Relaxed point defects in MgSnN2 (Pna21)

Each is one defect in a periodic cell, named by the atoms that it adds and removes. Nearby atoms may have rearranged, and its site needn't be the most stable one. Unless it was free, the lattice is the bulk crystal's, which may come from another functional.

One N vacancy (Mg16N31Sn16, charge -1), relaxed in r2SCAN+rVV10:
63
Lattice="-5.9008 -6.8625 5.4636 5.9008 -6.8625 5.4636 -5.9008 6.8625 5.4636" pbc="T T T"
N 0.465 -2.561 2.097
Mg -0.528 -0.849 2.757
N -3.384 -6.019 4.806
N 2.485 -6.008 4.819
N -0.457 -4.255 4.818
N -3.442 -2.564 4.834
N -0.494 -0.849 4.824
N -3.424 0.848 4.825
Mg -5.369 -5.979 5.369
Mg -2.465 2.593 5.444
Mg 0.492 -5.999 5.466
Mg -2.443 -4.283 5.484
Mg 3.424 -4.264 5.476
Sn -5.405 -2.581 5.516
Sn 0.507 -2.551 5.486
Sn -2.461 -0.853 5.478
Mg -5.413 0.859 5.46
Sn -5.401 4.306 5.481
N 0.507 -9.466 7.535
N -2.46 2.549 7.549
N -2.356 -7.777 7.555
N 3.408 -7.689 7.56
N 0.496 -5.995 7.559
N -2.448 -4.335 7.564
N 3.31 -4.216 7.55
N -5.472 -2.673 7.581
N 0.43 -2.556 7.559
N -2.499 -0.855 7.559
N -5.411 0.868 7.554
Sn -3.542 -6.093 8.084
Mg -3.42 -9.431 8.18
Mg 2.47 -9.441 8.197
Mg -0.427 -7.734 8.21
Sn 2.453 -5.956 8.203
Sn -6.467 -4.488 8.155
Sn -0.506 -4.297 8.2
Mg -3.46 -2.625 8.187
Mg -6.399 -0.893 8.175
Mg -0.512 -0.838 8.206
Sn -3.453 0.858 8.207
Sn -6.391 2.575 8.205
N -3.413 -6.02 10.229
N -0.471 -11.133 10.275
N -3.449 -9.408 10.266
N -0.473 -7.744 10.304
N -6.39 -4.255 10.286
N -0.457 -4.257 10.286
N -9.355 -2.53 10.292
N -3.437 -2.546 10.28
N -6.376 -0.853 10.258
N -0.49 -0.831 10.337
Sn -2.453 -7.703 10.9
Mg -5.399 -5.975 10.918
Mg -2.464 -4.292 10.878
Sn -5.411 -2.571 10.906
Sn -2.471 -0.852 10.95
Sn -8.315 -0.863 10.963
N -2.484 -7.683 12.987
N -5.403 -5.988 13.032
N -2.44 -4.29 12.994
Sn -6.398 -4.273 13.649
Mg -3.479 -9.379 13.665
Sn -3.427 -5.988 13.65

One Sn vacancy (Mg16N32Sn15, charge -3, atomic moments summing to 0.7 μB), loosely relaxed in r2SCAN+rVV10:
63
Lattice="-5.9008 -6.8625 5.4636 5.9008 -6.8625 5.4636 -5.9008 6.8625 5.4636" pbc="T T T"
N 0.45 -2.579 2.092
Mg -0.502 -0.846 2.767
N -3.302 -2.653 4.711
N -3.405 -6.025 4.805
N 2.496 -6.021 4.803
N -0.422 -4.29 4.831
N -3.431 0.831 4.832
N -0.513 -0.842 4.851
Sn -2.554 -0.98 5.427
Mg -5.363 -5.978 5.461
Mg 0.514 -6.004 5.463
Mg -2.469 -4.272 5.451
Mg 3.39 -4.234 5.463
Sn 0.456 -2.537 5.477
Mg -5.432 0.781 5.452
Mg -2.487 2.555 5.476
Sn -5.4 4.311 5.477
N -2.515 -7.71 7.54
N 3.434 -7.677 7.541
N -5.403 -6.005 7.538
N 0.525 -5.984 7.53
N 3.428 -4.301 7.546
N -2.473 -0.83 7.534
N -2.428 -4.339 7.561
N 0.453 -2.593 7.565
N -5.398 0.895 7.555
N -2.473 2.585 7.557
Mg -3.455 -9.43 8.21
Mg 2.422 -9.437 8.184
Mg -0.469 -7.75 8.189
Sn -3.453 -6.007 8.244
Sn 2.457 -6.003 8.23
Sn -6.408 -4.309 8.217
Sn -0.48 -4.323 8.225
N -5.406 -2.588 8.229
Mg -3.413 -2.586 8.163
Mg -6.395 -0.855 8.154
Mg -0.498 -0.831 8.179
Sn -3.433 0.862 8.187
Sn -6.412 2.575 8.227
N -0.622 -11.332 10.172
N -0.567 -7.611 10.184
N -3.492 -9.391 10.292
N -3.489 -5.997 10.305
N -6.453 -4.36 10.322
N -0.434 -4.261 10.296
N -9.345 -2.555 10.281
N -3.323 -2.558 10.303
N -6.426 -0.777 10.293
N -0.465 -0.844 10.276
Sn -5.398 -2.576 10.602
Sn -2.396 -7.709 10.898
Mg -2.442 -4.307 10.916
Sn -8.348 -0.852 10.942
Sn -2.425 -0.846 10.942
Mg -5.453 -6.009 10.956
N -5.422 -2.564 12.807
N -2.506 -7.707 13.003
N -5.411 -5.971 13.037
N -2.442 -4.328 12.985
Mg -3.44 -9.434 13.646
Sn -6.367 -4.195 13.586
Sn -3.449 -6 13.659

One interstitial N atom (Mg16N33Sn16, charge +1, atomic moments summing to 1.4 μB), loosely relaxed in r2SCAN+rVV10:
65
Lattice="-5.9008 -6.8625 5.4636 5.9008 -6.8625 5.4636 -5.9008 6.8625 5.4636" pbc="T T T"
Mg -0.497 -0.861 2.73
N -0.242 -3.99 4.514
N 2.475 -6.036 4.847
N -0.51 -0.827 4.831
N -3.456 -2.579 4.853
N -3.387 0.829 4.858
N -0.83 -4.813 5.299
Mg -5.377 0.836 5.421
Sn -5.379 4.327 5.415
Mg -5.47 -6.036 5.479
Mg 3.434 -4.298 5.484
Sn -5.426 -2.566 5.5
Sn 0.626 -2.35 5.538
Sn -2.462 -0.885 5.514
Mg -2.455 2.567 5.491
Mg 0.59 -6.26 5.61
Mg -2.789 -4.338 5.641
N -5.399 0.83 7.536
N -5.406 4.307 7.488
N 0.463 -9.478 7.587
N -2.476 -7.707 7.567
N 3.417 -7.723 7.581
N -5.416 -6.005 7.565
N 3.446 -4.317 7.57
N -5.442 -2.599 7.57
N 0.458 -2.613 7.564
N -2.498 -0.854 7.583
N -2.46 2.549 7.585
N 0.52 -6.032 7.651
N -2.516 -4.306 7.686
Sn -6.387 2.576 7.88
Mg 2.456 -9.453 8.221
Mg -3.428 -9.444 8.194
Mg -0.494 -7.751 8.225
Sn -6.399 -4.305 8.222
Sn -0.519 -4.33 8.209
Mg -6.393 -0.875 8.229
Mg -0.517 -0.856 8.213
Sn -3.452 0.858 8.231
Sn -3.479 -6.047 8.259
Sn 2.488 -6.011 8.258
Mg -3.47 -2.563 8.254
N -0.475 -11.14 10.315
N -3.383 -9.391 10.299
N -0.474 -7.731 10.297
N -3.436 -6.046 10.324
N -6.379 -4.295 10.293
N -0.461 -4.27 10.308
N -9.32 -2.569 10.288
N -3.47 -2.555 10.324
N -6.399 -0.939 10.31
N -0.525 -0.872 10.278
N -9.401 0.788 10.297
Mg -2.494 -4.285 10.878
Sn -2.4 -7.696 10.977
Mg -5.423 -5.978 10.956
Sn -5.419 -2.624 10.979
Sn -8.352 -0.863 10.957
Sn -2.456 -0.884 10.971
N -2.482 -7.709 13.046
N -5.419 -6.007 13.036
N -2.486 -4.318 13
Mg -3.415 -9.46 13.679
Sn -3.466 -6.015 13.691
Sn -6.404 -4.312 13.707

One interstitial N atom (Mg16N33Sn16, charge +3), loosely relaxed in r2SCAN+rVV10:
65
Lattice="-5.9008 -6.8625 5.4636 5.9008 -6.8625 5.4636 -5.9008 6.8625 5.4636" pbc="T T T"
N 0.46 -2.639 2.182
Mg -0.52 -0.833 2.182
N -0.537 -4.419 4.668
N -3.417 -5.998 4.802
N 2.438 -5.967 4.845
N -3.427 -2.532 4.846
N -3.382 0.839 4.811
Sn 0.76 -2.933 4.916
Mg -5.408 0.848 5.413
Mg -2.454 2.573 5.442
Mg 0.442 -6.08 5.455
Mg -5.364 -5.942 5.47
Mg -2.469 -4.272 5.451
Mg 3.536 -4.327 5.485
Sn -5.421 -2.551 5.478
Sn -5.392 4.277 5.486
Sn -2.603 -0.845 5.638
N -0.347 -1.263 5.701
N -0.178 -1.703 6.955
N 0.577 -2.783 7.115
N 0.446 -9.406 7.541
N 3.366 -7.712 7.546
N -2.47 -7.645 7.492
N 0.504 -5.974 7.547
N -5.465 -2.595 7.541
N -5.461 0.85 7.469
N -2.461 2.551 7.508
N -5.406 -5.97 7.565
N -2.463 -4.261 7.553
N 3.446 -4.311 7.561
N -2.644 -0.763 7.676
Mg -3.333 -9.408 8.039
Sn -6.534 2.476 8.052
Mg 2.421 -9.424 8.206
Mg -0.503 -7.705 8.18
Sn -3.459 -5.995 8.194
Sn 2.464 -6.002 8.203
Sn -0.551 -4.385 8.224
Sn -6.4 -4.287 8.222
Mg -3.508 -2.564 8.218
Mg -6.415 -0.868 8.162
Sn -3.569 0.974 8.237
Mg -0.762 -0.469 8.47
N -3.206 -9.463 10.118
N -6.415 -0.909 10.241
N -0.426 -11.125 10.281
N -0.487 -7.716 10.262
N -3.464 -6.052 10.264
N -6.378 -4.317 10.287
N -0.484 -4.248 10.274
N -9.37 -2.551 10.273
N -3.504 -2.574 10.278
N -0.54 -0.85 10.493
Sn -2.432 -7.705 10.922
Mg -2.531 -4.283 10.882
Sn -5.452 -2.59 10.939
Sn -2.593 -0.871 10.932
Sn -8.354 -0.828 10.892
Mg -5.377 -5.943 11.034
N -2.536 -7.697 12.989
N -2.573 -4.292 12.953
N -5.463 -5.916 13.087
Mg -3.344 -9.446 13.663
Sn -3.502 -5.997 13.669
Sn -6.432 -4.201 13.687

One interstitial N atom (Mg16N33Sn16, charge +2, atomic moments summing to 0.7 μB), loosely relaxed in r2SCAN+rVV10:
65
Lattice="-5.9008 -6.8625 5.4636 5.9008 -6.8625 5.4636 -5.9008 6.8625 5.4636" pbc="T T T"
Mg -0.498 -0.861 2.721
N -0.32 -4.026 4.594
N -3.472 -6.062 4.83
N 2.489 -6.037 4.839
N -3.463 -2.569 4.845
N -0.521 -0.841 4.822
N -3.393 0.832 4.848
N -0.778 -4.8 5.377
Mg -5.369 0.826 5.417
Sn -5.361 4.341 5.415
Mg -5.468 -6.034 5.476
Mg 3.442 -4.3 5.484
Sn -5.44 -2.561 5.491
Sn -2.472 -0.88 5.515
Mg -2.455 2.568 5.488
Mg 0.658 -6.366 5.622
Sn 0.656 -2.27 5.61
Mg -2.885 -4.32 5.656
N -5.391 0.82 7.547
N -5.415 4.293 7.503
N 0.461 -9.475 7.577
N -2.478 -7.71 7.571
N 3.414 -7.721 7.574
N -5.41 -6.004 7.559
N 0.517 -6.013 7.628
N 3.45 -4.312 7.564
N -5.437 -2.6 7.56
N 0.464 -2.601 7.608
N -2.496 -0.854 7.579
N -2.46 2.553 7.581
N -2.497 -4.309 7.661
Sn -6.4 2.551 7.784
Mg -3.43 -9.447 8.192
Mg 2.447 -9.443 8.215
Mg -0.499 -7.75 8.218
Sn 2.495 -6.003 8.247
Sn -6.396 -4.305 8.209
Sn -0.515 -4.325 8.237
Mg -3.471 -2.557 8.247
Mg -6.395 -0.887 8.224
Mg -0.524 -0.841 8.23
Sn -3.434 0.859 8.228
Sn -3.477 -6.05 8.253
N -0.47 -11.14 10.308
N -3.403 -9.404 10.299
N -0.477 -7.724 10.286
N -3.442 -6.049 10.318
N -6.385 -4.294 10.282
N -0.464 -4.269 10.337
N -9.311 -2.566 10.294
N -3.469 -2.554 10.315
N -6.401 -0.938 10.302
N -0.515 -0.871 10.286
Mg -5.435 -5.969 10.943
Mg -2.513 -4.285 10.873
Sn -2.396 -7.694 10.967
Sn -5.418 -2.635 10.971
Sn -8.349 -0.865 10.966
Sn -2.445 -0.889 10.966
N -2.482 -7.71 13.034
N -5.421 -6.008 13.025
N -2.499 -4.316 13.004
Mg -3.397 -9.459 13.692
Sn -3.475 -6.026 13.685
Sn -6.405 -4.309 13.701

N in place of one Mg atom (Mg15N33Sn16, charge +1), loosely relaxed in r2SCAN+rVV10:
64
Lattice="-5.9008 -6.8625 5.4636 5.9008 -6.8625 5.4636 -5.9008 6.8625 5.4636" pbc="T T T"
Mg -0.53 -0.913 2.637
N -0.467 -0.849 4.726
N -3.138 -5.983 4.763
N 2.469 -6.049 4.822
N -0.422 -4.252 4.791
N -3.434 -2.552 4.815
N -3.421 0.836 4.833
Mg -2.398 -4.251 5.437
Sn 0.52 -2.556 5.428
Sn -5.427 4.278 5.442
Mg 0.464 -6.028 5.456
Mg 3.347 -4.328 5.51
Sn -2.414 -0.846 5.452
Mg -5.415 0.84 5.456
Mg -2.469 2.559 5.502
Sn -5.323 -2.474 5.58
N -5.551 -5.545 5.738
N -5.479 -5.613 7.096
N -2.507 -7.723 7.517
N -2.46 -4.262 7.525
N 0.449 -2.592 7.497
N -2.468 -0.841 7.519
N -5.398 0.882 7.547
N -5.409 4.268 7.524
N 0.446 -9.538 7.634
N 3.401 -7.692 7.554
N 0.477 -6.014 7.551
N 3.372 -4.278 7.565
N -5.409 -2.481 7.622
N -2.39 2.529 7.643
Sn -3.4 -5.986 8.07
Mg -3.428 -9.461 8.183
Mg 2.466 -9.458 8.182
Mg -0.496 -7.756 8.172
Sn 2.425 -6.005 8.225
Sn -0.488 -4.293 8.19
Sn -6.514 -4.092 8.228
Mg -3.411 -2.551 8.245
Mg -0.486 -0.878 8.203
Mg -6.411 -0.787 8.246
Sn -3.45 0.832 8.216
Sn -6.401 2.576 8.185
N -3.463 -6.034 10.148
N -0.594 -1.019 10.216
N -3.407 -9.443 10.267
N -0.504 -7.786 10.262
N -6.386 -4.312 10.264
N -0.468 -4.326 10.256
N -9.353 -2.598 10.277
N -3.481 -2.595 10.323
N -6.381 -0.937 10.337
N -0.311 -11.332 10.636
Sn -2.472 -7.721 10.898
Mg -5.405 -6.017 10.911
Mg -2.463 -4.305 10.88
Sn -8.369 -0.89 10.898
Sn -2.465 -0.892 10.935
Sn -5.408 -2.622 10.991
N -2.479 -7.708 12.965
N -5.359 -6.043 13.002
N -2.449 -4.306 12.969
Mg -3.494 -9.406 13.646
Sn -3.406 -6.005 13.692
Sn -6.338 -4.424 13.746

N in place of one Mg atom (Mg15N33Sn16, charge +3), loosely relaxed in r2SCAN+rVV10:
64
Lattice="-5.9008 -6.8625 5.4636 5.9008 -6.8625 5.4636 -5.9008 6.8625 5.4636" pbc="T T T"
N 0.451 -2.643 2.104
Mg -0.532 -0.95 2.717
N 2.486 -5.994 4.801
N -3.471 -2.524 4.818
N -0.51 -0.849 4.78
N -3.432 0.842 4.839
N -0.552 -4.285 4.854
N -3.865 -6.281 5.029
Mg 3.431 -4.26 5.429
Sn -5.438 -2.523 5.424
Mg 0.482 -5.988 5.473
Mg -2.558 -4.235 5.48
Sn 0.435 -2.56 5.483
Sn -2.456 -0.855 5.491
Mg -5.429 0.872 5.473
Mg -2.411 2.514 5.466
Sn -5.302 4.162 5.534
N -5.061 -6.654 5.668
N -5.236 -6.38 6.961
N -2.482 -4.306 7.533
N 3.399 -4.323 7.523
N -5.4 -2.548 7.523
N -2.461 2.569 7.532
N -2.454 -7.779 7.57
N 3.421 -7.691 7.564
N 0.485 -5.979 7.563
N 0.412 -2.56 7.571
N -2.451 -0.828 7.581
N -5.407 0.882 7.557
Sn -3.359 -6.039 8.138
Mg 2.441 -9.44 8.197
Mg -0.461 -7.719 8.217
Sn 2.425 -6.01 8.244
Sn -0.514 -4.285 8.191
Sn -6.515 -4.087 8.157
Mg -3.411 -2.553 8.202
Mg -6.42 -0.807 8.162
Mg -0.464 -0.786 8.166
Sn -3.445 0.876 8.184
Mg -3.451 -9.484 8.254
Sn -6.438 2.52 8.25
N -3.475 -6.01 10.197
N -6.314 -4.245 10.184
N -9.312 -2.638 10.25
N -0.536 -11.021 10.279
N -3.51 -9.411 10.326
N -0.544 -7.664 10.304
N -0.516 -4.229 10.276
N -3.338 -2.489 10.304
N -6.405 -0.852 10.256
N -0.077 -0.594 10.446
Sn -2.501 -7.716 10.926
Mg -5.438 -5.996 10.892
Sn -5.334 -2.537 10.922
Mg -2.494 -4.291 10.952
Sn -8.292 -1.041 10.997
Sn -2.429 -0.747 10.992
N -2.537 -7.692 13.036
N -5.477 -5.94 12.965
N -5.429 -2.578 12.972
N -2.521 -4.373 13.115
Mg -3.497 -9.438 13.617
Sn -3.591 -6.049 13.661
Sn -6.425 -4.246 13.714

N in place of one Mg atom (Mg15N33Sn16, charge -1), loosely relaxed in r2SCAN+rVV10:
64
Lattice="-5.9008 -6.8625 5.4636 5.9008 -6.8625 5.4636 -5.9008 6.8625 5.4636" pbc="T T T"
N 0.506 -2.594 2.089
Mg -0.447 -0.814 2.566
N -0.443 -0.833 4.727
N -3.199 -5.967 4.791
N 2.503 -6.041 4.833
N -0.405 -4.249 4.822
N -3.39 -2.566 4.827
N -3.398 0.832 4.83
Sn 0.54 -2.536 5.441
Sn -2.388 -0.847 5.444
Mg 0.492 -6.025 5.468
Mg -2.396 -4.285 5.507
Mg 3.343 -4.28 5.54
Sn -5.305 -2.517 5.548
Mg -5.375 0.809 5.488
Mg -2.454 2.574 5.463
Sn -5.391 4.23 5.47
N -6.138 -5.826 6.635
N 0.504 -2.588 7.506
N -2.464 -0.835 7.514
N 0.47 -9.492 7.604
N -2.459 -7.666 7.599
N 3.42 -7.703 7.565
N 0.522 -6 7.554
N -2.411 -4.296 7.591
N 3.417 -4.249 7.619
N -5.383 -2.554 7.601
N -5.386 0.864 7.586
N -2.421 2.553 7.585
Mg 2.487 -9.453 8.194
Mg -3.4 -9.412 8.192
Mg -0.478 -7.713 8.201
Sn -3.579 -5.961 8.212
Sn 2.466 -5.986 8.217
Sn -6.368 -4.272 8.183
Sn -0.466 -4.29 8.217
Mg -3.371 -2.583 8.245
Mg -0.47 -0.884 8.191
Sn -3.424 0.849 8.219
Sn -6.385 2.576 8.218
Mg -6.385 -0.845 8.261
N -0.678 -1.265 10.12
N -3.396 -9.414 10.277
N -0.448 -7.777 10.294
N -3.342 -6.027 10.333
N -0.402 -4.38 10.289
N -6.374 -4.312 10.275
N -9.323 -2.553 10.322
N -3.488 -2.601 10.327
N -6.386 -0.908 10.342
N -0.494 -11.105 10.394
N -0.135 -12.424 10.871
Mg -5.337 -6.004 10.916
Mg -2.405 -4.294 10.915
Sn -2.453 -0.911 10.945
Sn -2.409 -7.72 10.957
Sn -5.419 -2.605 10.97
Sn -8.369 -0.827 10.991
N -2.446 -7.712 13.029
N -5.37 -6.012 13.021
N -2.426 -4.294 13.007
Mg -3.444 -9.4 13.696
Sn -3.404 -6.001 13.709
Sn -6.365 -4.351 13.685

N in place of one Mg atom (Mg15N33Sn16, charge -3), loosely relaxed in r2SCAN+rVV10:
64
Lattice="-5.9008 -6.8625 5.4636 5.9008 -6.8625 5.4636 -5.9008 6.8625 5.4636" pbc="T T T"
Mg -0.566 -0.931 2.759
N -3.477 -2.567 4.819
N -3.453 0.816 4.813
N 2.348 -6.019 4.865
N -0.444 -4.208 4.868
N -0.573 -0.919 4.865
Mg -2.443 -4.258 5.448
Sn -5.559 4.301 5.422
N -4.865 -6.445 5.463
Mg 0.385 -6.032 5.451
Mg 3.357 -4.312 5.467
Sn -5.447 -2.612 5.458
Sn 0.491 -2.536 5.533
Sn -2.506 -0.871 5.514
Mg -5.429 0.811 5.486
Mg -2.525 2.57 5.483
N -2.514 -7.702 7.533
N 3.361 -7.723 7.522
N 0.447 -6.008 7.537
N -2.508 -4.314 7.536
N -5.481 -2.597 7.542
N 0.442 -9.483 7.577
N 3.366 -4.305 7.568
N 0.406 -2.572 7.625
N -2.516 -0.846 7.597
N -5.458 0.845 7.578
N -2.495 2.515 7.56
N -5.463 4.221 7.553
N -5.507 -6.041 8.067
Mg -3.483 -9.461 8.153
Mg 2.432 -9.446 8.165
Mg -0.519 -7.743 8.175
Sn -3.506 -6.017 8.203
Sn 2.411 -6.039 8.182
Sn -6.47 -4.287 8.229
Sn -0.541 -4.326 8.215
Mg -3.498 -2.592 8.214
Mg -6.46 -0.865 8.245
Mg -0.499 -0.787 8.272
Sn -3.506 0.854 8.276
Sn -6.449 2.551 8.254
N -8.576 0.895 9.935
N -0.658 -10.994 10.245
N -3.498 -9.419 10.255
N -0.479 -7.738 10.263
N -3.389 -6.052 10.293
N -0.489 -4.412 10.262
N -6.474 -4.253 10.315
N -9.379 -2.579 10.329
N -3.501 -2.611 10.272
N -6.381 -0.954 10.324
Mg -5.453 -6.013 10.729
Sn -2.36 -0.878 10.84
Sn -2.437 -7.767 10.891
Mg -2.467 -4.291 10.881
Sn -8.376 -0.874 10.901
Sn -5.414 -2.621 10.966
N -2.517 -7.769 12.945
N -5.408 -5.988 12.925
N -2.458 -4.258 12.936
Sn -3.422 -5.994 13.54
Mg -3.488 -9.443 13.709
Sn -6.426 -4.33 13.695
N -5.552 -7.034 15.669

N in place of one Mg atom (Mg15N33Sn16, charge +4, atomic moments summing to 0.6 μB), loosely relaxed in r2SCAN+rVV10:
64
Lattice="-5.9008 -6.8625 5.4636 5.9008 -6.8625 5.4636 -5.9008 6.8625 5.4636" pbc="T T T"
Mg -0.527 -0.945 2.712
N 2.489 -6.012 4.8
N -0.531 -4.29 4.846
N -3.447 -2.54 4.82
N -0.496 -0.852 4.777
N -3.435 0.827 4.845
N -3.876 -6.257 5.021
Mg 0.482 -5.996 5.476
Mg 3.349 -4.28 5.467
Mg -2.518 -4.243 5.485
Sn 0.443 -2.565 5.478
Sn -5.365 -2.452 5.481
Sn -2.432 -0.851 5.494
Mg -5.432 0.869 5.468
Mg -2.437 2.516 5.461
Sn -5.311 4.163 5.531
N -5.077 -6.625 5.657
N -5.249 -6.349 6.954
N 0.48 -9.433 7.513
N -2.475 -4.308 7.533
N 3.41 -4.334 7.538
N -5.408 0.872 7.549
N -2.481 2.569 7.534
N -2.463 -7.776 7.565
N 3.424 -7.696 7.569
N 0.488 -5.983 7.567
N -5.399 -2.57 7.55
N 0.417 -2.567 7.564
N -2.448 -0.835 7.58
N -5.453 4.222 7.561
Sn -3.358 -6.034 8.137
Mg -3.465 -9.474 8.248
Mg 2.457 -9.444 8.195
Mg -0.469 -7.716 8.204
Sn -0.509 -4.289 8.192
Sn -6.525 -4.093 8.216
Mg -3.393 -2.563 8.215
Mg -6.422 -0.807 8.174
Mg -0.463 -0.805 8.174
Sn -3.451 0.859 8.186
Sn -6.43 2.518 8.243
Sn 2.422 -6.026 8.252
N -0.623 -10.875 10.2
N -3.469 -6.011 10.197
N -6.319 -4.242 10.231
N -9.321 -2.631 10.248
N -3.495 -9.416 10.32
N -0.553 -7.703 10.297
N -0.514 -4.235 10.275
N -3.337 -2.497 10.309
N -6.411 -0.852 10.26
N -0.09 -0.581 10.439
Sn -2.515 -7.716 10.933
Mg -5.427 -6.006 10.891
Sn -5.325 -2.52 10.918
Mg -2.49 -4.294 10.954
Sn -8.302 -1.038 10.995
Sn -2.426 -0.762 10.999
N -2.532 -7.703 13.036
N -5.465 -5.959 12.978
N -2.516 -4.376 13.116
Mg -3.501 -9.442 13.621
Sn -6.427 -4.254 13.576
Sn -3.568 -6.053 13.662

N in place of one Mg atom (Mg15N33Sn16, charge -2, atomic moments summing to 0.7 μB), loosely relaxed in r2SCAN+rVV10:
64
Lattice="-5.9008 -6.8625 5.4636 5.9008 -6.8625 5.4636 -5.9008 6.8625 5.4636" pbc="T T T"
N 0.471 -2.65 2.142
Mg -0.528 -0.938 2.8
N -3.46 -2.591 4.832
N -3.438 0.807 4.825
N 2.462 -6.096 4.884
N -0.44 -4.287 4.856
N -0.543 -0.93 4.911
N -5.539 -6.051 5.223
Mg 0.461 -6.06 5.466
Mg -2.437 -4.294 5.476
Mg 3.377 -4.314 5.472
Sn -5.429 -2.567 5.456
Sn 0.494 -2.597 5.509
Sn -2.5 -0.891 5.495
Mg -5.407 0.841 5.501
Mg -2.519 2.55 5.477
Sn -5.541 4.336 5.489
N 0.467 -9.444 7.537
N -2.486 -7.732 7.544
N 0.476 -6.005 7.549
N -5.449 -2.623 7.535
N -2.491 2.5 7.548
N 3.384 -7.745 7.59
N -2.457 -4.321 7.563
N 3.405 -4.326 7.566
N 0.445 -2.598 7.596
N -2.491 -0.865 7.583
N -5.41 0.825 7.592
N -5.455 -6.072 8.021
Mg -0.457 -0.784 8.006
Mg -3.445 -9.475 8.19
Mg 2.442 -9.475 8.195
Mg -0.497 -7.731 8.202
Sn -3.454 -6.03 8.205
Sn 2.432 -6.04 8.202
Sn -6.427 -4.317 8.213
Sn -0.506 -4.324 8.246
Mg -3.465 -2.614 8.21
Mg -6.412 -0.895 8.21
Sn -6.404 2.526 8.245
Sn -3.461 0.828 8.283
N -0.082 0.036 9.977
N -8.931 0.852 10.143
N -0.709 -10.838 10.156
N -3.486 -9.43 10.288
N -0.473 -7.691 10.293
N -3.356 -6.06 10.289
N -0.459 -4.356 10.303
N -6.466 -4.26 10.296
N -3.508 -2.661 10.274
N -9.393 -2.598 10.326
N -6.383 -0.925 10.289
Mg -5.407 -6.005 10.737
Sn -2.431 -7.767 10.925
Mg -2.451 -4.325 10.919
Sn -5.429 -2.614 10.934
Sn -2.372 -1.009 10.939
Sn -8.357 -0.906 10.917
N -5.362 -5.926 12.887
N -2.494 -7.76 12.991
N -2.433 -4.298 12.992
Sn -3.415 -6.012 13.628
Sn -6.415 -4.278 13.635
Mg -3.463 -9.462 13.705

N in place of one Sn atom (Mg16N33Sn15, charge +1), loosely relaxed in r2SCAN+rVV10:
64
Lattice="-5.9008 -6.8625 5.4636 5.9008 -6.8625 5.4636 -5.9008 6.8625 5.4636" pbc="T T T"
N 0.469 -2.596 2.086
Mg -0.486 -0.87 2.747
N -3.386 -6.04 4.835
N 2.519 -6.026 4.812
N -0.421 -4.323 4.821
N -3.329 -2.609 4.826
N -3.389 0.834 4.82
N -0.442 -0.811 4.853
Sn -2.468 -0.937 5.432
Mg -5.344 -5.992 5.479
Mg 0.505 -6.049 5.468
Mg -2.448 -4.277 5.453
Mg 3.303 -4.274 5.504
Sn 0.428 -2.569 5.474
Mg -5.339 0.773 5.494
Mg -2.426 2.564 5.453
Sn -5.396 4.276 5.477
N -5.801 -2.577 6.973
N 3.439 -7.717 7.507
N -5.375 -6.008 7.534
N -2.46 -0.809 7.532
N -5.377 0.872 7.549
N -2.431 -7.731 7.575
N 0.471 -6.063 7.611
N -2.439 -4.347 7.554
N 3.393 -4.325 7.556
N 0.454 -2.599 7.557
N -2.402 2.591 7.594
Mg -3.368 -2.572 7.989
Sn -6.442 -4.36 8.103
Mg -6.428 -0.806 8.109
Mg -3.457 -9.438 8.187
Mg -0.448 -7.814 8.24
Sn 2.448 -6.058 8.219
Sn -3.416 -6.03 8.203
Sn -0.485 -4.316 8.213
Mg -0.484 -0.831 8.191
Sn -3.413 0.869 8.198
Sn -6.39 2.565 8.212
Mg 2.512 -9.441 8.28
N -3.438 -2.564 10.13
N -6.326 -4.244 10.171
N -6.377 -0.899 10.202
N -3.502 -9.444 10.278
N -3.365 -6.047 10.285
N -0.429 -4.333 10.29
N -9.329 -2.574 10.316
N -0.461 -0.851 10.288
N -0.441 -10.681 10.51
N -0.465 -8.263 10.476
Mg -2.433 -4.281 10.888
Sn -5.357 -2.564 10.881
Sn -8.319 -0.883 10.942
Sn -2.436 -0.889 10.899
Sn -2.559 -7.789 10.989
Mg -5.4 -5.967 10.955
N -0.215 -9.475 11.116
N -5.353 -2.559 12.949
N -2.534 -7.706 13.036
N -2.431 -4.306 12.976
N -5.423 -5.882 13.135
Mg -3.469 -9.455 13.698
Sn -3.427 -5.955 13.697
Sn -6.365 -4.135 13.725

N in place of one Sn atom (Mg16N33Sn15, charge -1), loosely relaxed in r2SCAN+rVV10:
64
Lattice="-5.9008 -6.8625 5.4636 5.9008 -6.8625 5.4636 -5.9008 6.8625 5.4636" pbc="T T T"
N 0.463 -2.589 2.087
Mg -0.505 -0.878 2.757
N -3.425 -6.02 4.818
N 2.532 -6.003 4.825
N -0.441 -4.276 4.817
N -3.406 -2.653 4.752
N -0.538 -0.885 4.831
N -3.44 0.812 4.819
Mg -2.464 -4.278 5.449
N -5.675 -3.101 5.412
Sn -2.563 -0.971 5.435
Mg -2.603 2.561 5.438
Mg -5.329 -6.063 5.509
Mg 0.502 -5.982 5.464
Mg 3.297 -4.244 5.526
Sn 0.46 -2.555 5.483
Mg -5.436 0.775 5.454
Sn -5.407 4.303 5.476
N -2.508 -7.714 7.542
N 0.505 -5.991 7.535
N -2.429 -4.332 7.546
N -2.48 -0.842 7.531
N 3.428 -7.701 7.563
N -5.421 -5.994 7.578
N 3.456 -4.322 7.588
N 0.459 -2.598 7.564
N -5.388 0.876 7.554
N -2.505 2.577 7.561
Mg -6.402 -0.865 8.135
Mg 2.413 -9.453 8.186
Mg -3.452 -9.426 8.221
Mg -0.471 -7.763 8.192
Sn -3.431 -6.002 8.223
Sn 2.432 -6.035 8.225
Sn -0.485 -4.317 8.223
Mg -3.411 -2.601 8.155
Mg -0.51 -0.858 8.192
Sn -3.436 0.841 8.204
Sn -6.398 2.562 8.21
Sn -6.424 -4.35 8.345
N -5.425 -2.632 8.326
N -0.538 -7.684 10.211
N -0.275 -10.864 10.321
N -3.472 -9.407 10.307
N -3.45 -6.007 10.282
N -0.434 -4.272 10.294
N -9.355 -2.538 10.271
N -3.29 -2.543 10.284
N -0.46 -0.825 10.291
N -6.435 -0.733 10.266
N -6.435 -4.339 10.545
Sn -5.348 -2.479 10.557
Sn -2.395 -7.714 10.907
Mg -5.39 -6.119 10.904
Mg -2.439 -4.3 10.922
Sn -8.34 -0.852 10.943
Sn -2.411 -0.851 10.966
N -5.394 -2.521 12.767
N -2.502 -7.707 12.998
N -5.391 -6.027 13.026
Sn -6.375 -4.251 12.958
N -2.444 -4.322 13.001
Mg -3.443 -9.422 13.649
Sn -3.43 -6 13.67
